Relaxed structures: P63/mmc Ru(10-10) on R32 Ni3S2(10-11)

4 cells of Ru(10-10) on 3 of Ni3S2(10-11), with [1-210] along [1-210]; the film is strained by +4.8% and +0.4% in the plane and −1.5% along its normal. The learned potential PET-MAD placed the film on the substrate, for up to three pairs of terminations. DFT then relaxed up to 6 Å on each side of the interface, with the rest of the substrate held and the rest of the film rigid, and the same atoms of each slab alone.

The interface (Ni27Ru40S18), relaxed in r2SCAN+rVV10:
85
Lattice="-3.9824 4.0212 0 -4.0993 -8.0423 0 0 0 34.56" pbc="T T F"
S -7.066 -2.97 6.512
S -3.045 -2.97 6.512
S -3.006 1.051 6.512
Ni -5.066 -3.802 6.645
Ni -5.027 0.219 6.645
Ni -1.005 0.219 6.645
Ni -7.023 -4.97 7.504
Ni -3.002 -4.97 7.504
Ni -2.962 -0.949 7.504
S -4.999 -4.945 8.535
S -4.96 -0.924 8.535
S -0.939 -0.924 8.535
Ni -3.978 -6.933 8.602
Ni -3.939 -2.912 8.602
Ni -3.9 1.109 8.602
Ni -5.027 -3.977 10.534
Ni -4.988 0.044 10.534
Ni -0.967 0.044 10.534
S -7.015 -2.98 10.579
S -2.994 -2.979 10.579
S -2.955 1.042 10.579
Ni -7.027 -5.009 11.558
Ni -3.005 -5.009 11.558
Ni -2.966 -0.988 11.558
S -0.971 -0.99 12.533
Ni -4.064 -6.98 12.57
S -5.026 -4.965 12.551
Ni -3.997 -2.964 12.578
S -4.999 -0.974 12.57
Ni -3.996 1.026 12.585
Ni -5.093 -3.909 14.537
Ni -1.022 -0.028 14.502
S -2.98 0.933 14.54
S -7.144 -2.973 14.593
S -3.076 -3.013 14.629
Ni -5.066 -0.039 14.617
Ni -2.953 2.953 15.409
Ni -2.949 -1.079 15.657
Ni -3.153 -5.028 15.8
S -5.226 -4.881 16.511
Ni -3.842 1.054 16.535
Ni -4.131 -7.289 16.602
Ni -4.33 -2.841 16.723
S -1.074 -1.135 16.763
S -5.165 -0.743 16.791
Ru -6.255 -3.917 18.326
Ru -3.231 -0.901 18.29
Ru -4.322 -5.74 18.431
Ru -5.364 1.152 18.443
Ru -0.736 -0.307 19.03
Ru -5.779 -1.376 19.084
Ru -2.758 1.642 19.076
Ru -3.841 -3.295 19.166
Ru -5.353 -4.837 20.622
Ru -7.313 -2.852 20.621
Ru -2.303 -1.781 20.623
Ru -4.252 0.157 20.613
Ru -2.787 -4.358 21.326
Ru -1.76 0.696 21.321
Ru -3.747 2.689 21.3
Ru -4.817 -2.318 21.352
Ru -4.331 -5.853 22.911
Ru -6.336 -3.839 22.919
Ru -3.278 -0.818 22.922
Ru -5.265 1.185 22.907
Ru -3.807 -3.337 23.633
Ru -5.798 -1.327 23.633
Ru -0.762 -0.321 23.633
Ru -2.753 1.689 23.633
Ru -5.329 -4.846 25.223
Ru -7.32 -2.836 25.223
Ru -2.284 -1.83 25.223
Ru -4.275 0.18 25.223
Ru -2.807 -4.342 25.961
Ru -4.798 -2.331 25.961
Ru -1.752 0.684 25.961
Ru -3.744 2.695 25.961
Ru -4.33 -5.848 27.485
Ru -6.322 -3.838 27.485
Ru -3.276 -0.822 27.485
Ru -5.268 1.189 27.485
Ru -3.805 -3.339 28.101
Ru -5.796 -1.328 28.101
Ru -0.759 -0.323 28.101
Ru -2.751 1.688 28.101

The strained slab of P63/mmc Ru(10-10) alone (Ru40), relaxed in r2SCAN+rVV10:
40
Lattice="-3.9824 4.0212 0 -4.0993 -8.0423 0 0 0 23.04" pbc="T T F"
Ru -4.424 -5.828 6.697
Ru -6.415 -3.818 6.697
Ru -3.37 -0.802 6.697
Ru -5.361 1.209 6.697
Ru -3.897 -3.313 7.319
Ru -5.888 -1.303 7.319
Ru -0.852 -0.298 7.319
Ru -2.843 1.713 7.319
Ru -5.419 -4.822 8.842
Ru -7.411 -2.812 8.842
Ru -2.374 -1.807 8.842
Ru -4.365 0.204 8.842
Ru -2.901 -4.32 9.566
Ru -4.893 -2.309 9.566
Ru -1.847 0.707 9.566
Ru -3.839 2.717 9.566
Ru -4.425 -5.827 11.165
Ru -6.416 -3.817 11.165
Ru -3.371 -0.801 11.165
Ru -5.362 1.21 11.165
Ru -3.898 -3.314 11.872
Ru -5.889 -1.303 11.872
Ru -0.853 -0.298 11.872
Ru -2.844 1.713 11.872
Ru -5.42 -4.823 13.462
Ru -7.411 -2.812 13.462
Ru -2.374 -1.807 13.462
Ru -4.365 0.204 13.462
Ru -2.897 -4.319 14.2
Ru -4.888 -2.308 14.2
Ru -1.843 0.708 14.2
Ru -3.834 2.718 14.2
Ru -4.421 -5.825 15.724
Ru -6.412 -3.814 15.724
Ru -3.367 -0.798 15.724
Ru -5.358 1.212 15.724
Ru -3.896 -3.316 16.34
Ru -5.887 -1.305 16.34
Ru -0.85 -0.3 16.34
Ru -2.841 1.711 16.34
